Relaxed structures: P4/nmm BiOI(001) on Cmcm BaZnOS(010)

3 cells of BiOI(001) on 2 of BaZnOS(010), with [100] along [100]; the film is strained by +1.7% and −1.6% in the plane and +0.5% along its normal. The learned potential PET-MAD placed the film on the substrate, for up to three pairs of terminations. DFT then relaxed up to 6 Å on each side of the interface, with the rest of the substrate held and the rest of the film rigid, and the same atoms of each slab alone.

The interface (12 Ba, 12 Bi, 12 I, 24 O, 12 S and 12 Zn atoms), relaxed in r2SCAN+rVV10:
84
Lattice="3.932 0 0 0 12.1887 0 0 0 50.4" pbc="T T F"
S 1.965 1.525 7.369
S 1.965 7.619 7.369
Zn 3.93 1.521 8.537
Ba 1.967 4.568 8.537
Zn 3.93 7.616 8.537
Ba 1.967 10.662 8.537
O 3.928 3.073 9.831
O 3.929 6.058 9.821
O 3.928 9.168 9.831
O 3.929 12.152 9.821
Zn 0 4.57 11.119
Zn 0 10.664 11.119
Ba 1.97 1.526 11.175
Ba 1.97 7.62 11.175
S 1.966 4.571 12.315
S 1.966 10.665 12.315
S 0 1.524 13.767
S 0 7.618 13.767
Ba 0 4.571 14.879
Ba 0 10.665 14.879
Zn 1.966 1.524 14.987
Zn 1.966 7.618 14.987
O 1.966 0 16.25
O 1.966 3.047 16.25
O 1.966 6.094 16.25
O 1.966 9.142 16.25
Zn 1.966 4.571 17.514
Zn 1.966 10.665 17.514
Ba 0 1.524 17.622
Ba 0 7.618 17.622
S 0 4.571 18.734
S 0 10.665 18.734
S 1.966 1.535 20.156
S 1.966 7.609 20.156
Ba 1.966 4.572 21.318
Ba 1.966 10.667 21.301
Zn 0 1.534 21.36
Zn 0 7.611 21.361
O 0 0.045 22.64
O 0 9.1 22.641
O 0 3.017 22.666
O 0 6.129 22.668
Zn 0 4.572 23.945
Zn 3.932 10.667 23.883
Ba 1.966 1.541 23.985
Ba 1.966 7.604 23.986
S 1.966 10.668 25.014
S 1.966 4.572 25.096
I 3.931 2.399 27.557
I 3.931 6.734 27.559
I 3.931 10.659 27.864
Bi 1.965 0.494 29.515
Bi 1.965 4.566 29.488
Bi 1.965 8.637 29.515
O 1.966 2.586 30.681
O 3.93 4.565 30.66
O 1.966 6.545 30.681
O 1.966 10.66 30.739
O 3.93 0.532 30.77
O 3.931 8.599 30.771
Bi 0 2.534 31.937
Bi 0 6.597 31.937
Bi 0 10.66 31.937
I 1.966 0.502 33.781
I 1.966 4.565 33.781
I 1.966 8.628 33.781
I 0.003 2.533 36.929
I 0.003 6.596 36.929
I 0.003 10.659 36.929
Bi 1.969 0.502 38.774
Bi 1.969 4.565 38.774
Bi 1.969 8.628 38.774
O 0.003 0.499 40.013
O 1.968 2.532 39.975
O 0.003 4.562 40.013
O 1.968 6.595 39.975
O 0.003 8.625 40.013
O 1.968 10.658 39.975
Bi 3.931 2.528 41.208
Bi 3.931 6.591 41.208
Bi 3.931 10.654 41.208
I 1.967 0.503 43.066
I 1.967 4.566 43.066
I 1.967 8.629 43.066

The strained slab of P4/nmm BiOI(001) alone (12 Bi, 12 I and 12 O atoms), relaxed in r2SCAN+rVV10:
36
Lattice="3.932 0 0 0 12.1887 0 0 0 28.8" pbc="T T F"
I 0.001 2.536 6.688
I 0.001 6.599 6.688
I 0.001 10.662 6.688
Bi 1.963 0.504 8.546
Bi 1.963 4.566 8.546
Bi 1.963 8.629 8.546
O 1.965 2.536 9.744
O 1.965 6.599 9.744
O 1.965 10.662 9.744
O 0 0.502 9.782
O 0 4.565 9.782
O 0 8.628 9.782
Bi 0 2.536 10.982
Bi 0 6.599 10.982
Bi 0 10.662 10.982
I 1.966 0.505 12.826
I 1.966 4.568 12.826
I 1.966 8.63 12.826
I 0.003 2.535 15.975
I 0.003 6.598 15.975
I 0.003 10.661 15.975
Bi 1.969 0.504 17.819
Bi 1.969 4.567 17.819
Bi 1.969 8.63 17.819
O 1.968 2.534 19.02
O 1.968 6.597 19.02
O 1.968 10.66 19.02
O 0.003 0.501 19.058
O 0.003 4.564 19.058
O 0.003 8.627 19.058
Bi 3.931 2.53 20.254
Bi 3.931 6.593 20.254
Bi 3.931 10.656 20.254
I 1.966 0.506 22.112
I 1.966 4.569 22.112
I 1.966 8.632 22.112
